Relaxed point defects in La2Pt5B2 (P4/mmm)

Each is one defect in a periodic cell, named by the atoms that it adds and removes. Nearby atoms may have rearranged, and its site needn't be the most stable one. Unless it was free, the lattice is the bulk crystal's, which may come from another functional.

One interstitial C atom (B16CLa16Pt40), relaxed in r2SCAN with the lattice free:
73
Lattice="-8.021 -8.021 0 8.021 0 -9.706 16.042 -16.0419 -19.412" pbc="T T T"
Pt 16.031 -22.066 -26.797
Pt 18.041 -20.056 -26.797
B 14.075 -22.066 -25.876
B 18.041 -18.1 -25.876
La 12.038 -20.049 -24.262
La 16.024 -16.063 -24.262
B 14.031 -18.056 -22.713
B 18.041 -14.046 -22.701
Pt 12.031 -18.046 -21.83
Pt 14.021 -16.056 -21.83
Pt 16.031 -14.046 -21.844
Pt 18.041 -12.035 -21.844
Pt 10.02 -22.067 -19.443
La 12.028 -20.059 -19.438
Pt 10.02 -18.056 -19.409
La 8.013 -16.053 -19.381
La 12.028 -16.053 -19.381
La 16.034 -16.053 -19.438
Pt 10.02 -14.046 -19.376
Pt 14.031 -14.046 -19.409
La 12.028 -12.038 -19.381
La 16.034 -12.038 -19.438
Pt 14.031 -10.035 -19.409
Pt 6.02 -20.056 -16.988
Pt 8.01 -18.066 -16.988
Pt 10.02 -16.056 -16.974
Pt 8.01 -14.046 -16.974
Pt 12.031 -14.046 -16.974
Pt 10.02 -12.035 -16.974
Pt 12.031 -10.025 -16.988
Pt 14.021 -8.035 -16.988
B 5.966 -14.046 -16.17
B 10.02 -9.991 -16.17
B 6.01 -18.056 -16.106
B 10.02 -14.046 -16.118
La 8.003 -12.028 -14.556
La 8.057 -7.988 -14.556
La 11.984 -7.988 -14.556
C 10.02 -6.025 -14.556
La 11.984 -4.061 -14.556
B 10.02 -6.025 -13.088
B 6.01 -10.035 -13.007
B 5.966 -14.046 -12.942
B 10.02 -9.991 -12.942
Pt 6 -12.035 -12.124
Pt 4.01 -10.045 -12.124
Pt 8.01 -10.025 -12.124
Pt 6.02 -8.035 -12.124
Pt 2 -16.056 -12.022
Pt 4.01 -14.046 -12.022
Pt 2 -12.035 -12.022
Pt 8.01 -6.025 -12.022
La -0.008 -12.038 -9.675
Pt 2 -10.035 -9.703
La 4.007 -8.032 -9.732
Pt 6.01 -6.025 -9.703
Pt 6.01 -2.014 -9.703
Pt 2 -8.035 -7.385
Pt 4.01 -6.025 -7.385
Pt -0.011 -10.025 -7.282
Pt -2.001 -8.035 -7.282
Pt 6 -4.014 -7.282
Pt 4.01 -2.024 -7.282
B -2.011 -10.035 -6.4
B 2 -6.025 -6.319
La -4.004 -8.042 -4.85
La 0.036 -4.061 -4.85
B -1.967 -6.025 -3.236
B 2 -2.058 -3.236
Pt -4.011 -6.025 -2.432
Pt -2.001 -4.014 -2.418
Pt -0.011 -2.024 -2.418
Pt 2 -0.014 -2.432
